Relaxed structures: P213 CoSi(111) on P63/mmc Er(0001)

1 cell of CoSi(111) on 3 of Er(0001), with [1-10] along [1-100]; the film is strained by −0.1% and −0.1% in the plane and +0.2% along its normal. The learned potential PET-MAD placed the film on the substrate, for up to three pairs of terminations. DFT then relaxed up to 6 Å on each side of the interface, with the rest of the substrate held and the rest of the film rigid, and the same atoms of each slab alone.

The interface (20 Co, 15 Er and 20 Si atoms), relaxed in r2SCAN+rVV10:
55
Lattice="0 6.1808 0 -5.3527 -3.0904 0 0 0 38.4" pbc="T T F"
Er -1.784 1.017 6.56
Er -3.568 4.107 6.56
Er 0.001 4.107 6.56
Er -3.568 2.058 9.333
Er 0.001 2.057 9.333
Er -1.784 5.148 9.333
Er -3.568 -2.06 12.222
Er -1.784 1.03 12.222
Er 0 4.12 12.222
Er -3.586 2.006 14.997
Er -0.045 2.102 15.004
Er -1.732 5.171 15.002
Er -3.575 4.107 17.761
Er -1.794 1.016 18.117
Er -0.008 4.11 18.41
Co -4.894 -1.25 19.933
Co -3.631 2.559 19.935
Co -2.209 4.84 19.934
Si -0.535 -0.007 20.601
Si -3.313 0.442 20.601
Si -1.534 2.623 20.599
Co -0.01 4.11 21.348
Si -3.578 4.111 21.63
Co -1.912 -0.529 22.438
Co -0.394 1.693 22.437
Co -3.079 1.897 22.437
Si -4.13 0.041 23.185
Si -5.132 2.578 23.185
Si -1.475 3.533 23.185
Co -3.579 4.111 23.927
Si -1.795 1.021 24.138
Co -3.949 1.664 24.956
Co -0.161 2.564 24.956
Co -1.276 5.014 24.956
Si -5.03 -2.65 25.727
Si -3.356 -0.524 25.726
Si -2.353 3.146 25.727
Co -1.795 1.022 26.437
Si -0.011 4.111 26.668
Co -4.848 -1.176 27.474
Co -3.721 2.567 27.473
Co -2.172 4.762 27.474
Si -0.563 0.055 28.247
Si -3.249 0.436 28.246
Si -1.575 2.574 28.246
Co -0.01 4.112 28.936
Si -3.579 4.111 29.169
Co -1.878 -0.491 30.014
Co -0.441 1.709 30.012
Co -3.067 1.853 30.013
Si -4.133 0.017 30.815
Si -5.108 2.595 30.816
Si -1.495 3.552 30.821
Co -3.578 -2.067 31.295
Si -1.797 1.027 31.766

The strained slab of P213 CoSi(111) alone (20 Co and 20 Si atoms), relaxed in r2SCAN+rVV10:
40
Lattice="0 6.1808 0 -5.3527 -3.0904 0 0 0 25.6" pbc="T T F"
Co -4.789 -1.25 6.944
Co -3.688 2.655 6.944
Co -2.268 4.747 6.944
Si -0.592 -0.003 7.363
Si -3.286 0.488 7.363
Si -1.514 2.575 7.364
Co -0.013 4.111 8.213
Si -3.581 4.111 8.573
Co -1.894 -0.51 9.292
Co -0.425 1.701 9.291
Co -3.074 1.869 9.291
Si -4.144 0.042 10.036
Si -5.13 2.568 10.036
Si -1.471 3.541 10.036
Co -3.581 4.111 10.803
Si -1.798 1.021 10.999
Co -3.952 1.665 11.815
Co -0.162 2.565 11.816
Co -1.278 5.013 11.815
Si -5.032 -2.651 12.589
Si -3.359 -0.524 12.589
Si -2.355 3.146 12.59
Co -1.798 1.021 13.3
Si -0.013 4.111 13.53
Co -4.85 -1.177 14.336
Co -3.723 2.567 14.335
Co -2.174 4.762 14.336
Si -0.565 0.055 15.109
Si -3.252 0.436 15.108
Si -1.578 2.574 15.108
Co -0.013 4.112 15.799
Si -3.581 4.111 16.031
Co -1.881 -0.491 16.877
Co -0.443 1.709 16.874
Co -3.069 1.852 16.875
Si -4.136 0.017 17.678
Si -5.11 2.595 17.678
Si -1.497 3.552 17.683
Co -3.581 -2.067 18.158
Si -1.799 1.027 18.628

The interface (20 Co, 15 Er and 20 Si atoms), relaxed in r2SCAN+rVV10:
55
Lattice="0 6.1808 0 -5.3527 -3.0904 0 0 0 38.4" pbc="T T F"
Er -1.784 1.017 6.614
Er -3.568 4.107 6.614
Er 0.001 4.107 6.614
Er -3.568 2.058 9.387
Er 0.001 2.057 9.387
Er -1.784 5.148 9.387
Er -3.568 -2.06 12.275
Er -1.784 1.03 12.275
Er 0 4.12 12.275
Er -3.573 2.053 15.017
Er -0.002 2.056 14.962
Er -1.787 5.144 15.094
Er -3.717 -2.141 17.941
Er -5.233 0.92 17.948
Er -1.774 1.163 17.944
Si -1.794 5.129 19.535
Co -3.945 -0.39 20.193
Co -0.144 0.477 20.193
Co -1.292 2.934 20.191
Si -2.342 1.051 20.908
Si -5.051 1.459 20.909
Si -3.342 3.599 20.906
Co -1.797 5.127 21.795
Si -0.01 2.036 21.882
Co -3.72 0.503 22.722
Co -2.181 2.68 22.723
Co -4.837 2.925 22.723
Si -3.261 -1.637 23.496
Si -1.567 0.505 23.496
Si -0.559 4.148 23.496
Co -0.012 2.036 24.195
Si -3.579 2.036 24.43
Co -3.062 -0.153 25.262
Co -1.944 3.579 25.262
Co -0.38 5.771 25.261
Si -4.138 -2.02 26.029
Si -5.141 0.491 26.028
Si -1.462 1.455 26.029
Co -3.58 2.036 26.716
Si -1.796 5.126 26.973
Co -3.956 -0.406 27.764
Co -0.155 0.492 27.764
Co -1.278 2.931 27.765
Si -2.354 1.077 28.563
Si -5.025 1.454 28.563
Si -3.363 3.579 28.562
Co -1.796 5.126 29.229
Si -0.011 2.037 29.469
Co -3.681 0.489 30.276
Co -2.188 2.724 30.275
Co -4.87 2.899 30.276
Si -3.306 -1.671 31.09
Si -1.576 0.569 31.087
Si -0.504 4.128 31.085
Co -0.011 2.037 31.599

The strained slab of P213 CoSi(111) alone (20 Co and 20 Si atoms), relaxed in r2SCAN+rVV10:
40
Lattice="0 6.1808 0 -5.3527 -3.0904 0 0 0 25.6" pbc="T T F"
Si -1.804 5.107 6.689
Co -3.98 -0.467 7.561
Co -0.187 0.511 7.559
Co -1.235 2.917 7.558
Si -2.381 1.033 8.065
Si -5.04 1.468 8.063
Si -3.334 3.551 8.065
Co -1.801 5.107 8.988
Si -0.017 2.017 9.219
Co -3.7 0.478 9.963
Co -2.194 2.686 9.962
Co -4.86 2.887 9.962
Si -3.263 -1.659 10.741
Si -1.575 0.485 10.74
Si -0.563 4.134 10.741
Co -0.017 2.017 11.463
Si -3.585 2.018 11.673
Co -3.067 -0.171 12.508
Co -1.95 3.56 12.508
Co -0.386 5.753 12.507
Si -4.143 -2.039 13.275
Si -5.147 0.473 13.274
Si -1.468 1.436 13.275
Co -3.585 2.018 13.962
Si -1.801 5.107 14.219
Co -3.961 -0.425 15.01
Co -0.161 0.474 15.01
Co -1.283 2.913 15.011
Si -2.359 1.059 15.809
Si -5.03 1.436 15.809
Si -3.368 3.561 15.808
Co -1.802 5.108 16.475
Si -0.016 2.018 16.715
Co -3.686 0.471 17.522
Co -2.193 2.706 17.521
Co -4.875 2.881 17.522
Si -3.311 -1.689 18.336
Si -1.581 0.55 18.333
Si -0.51 4.11 18.331
Co -0.016 2.019 18.845
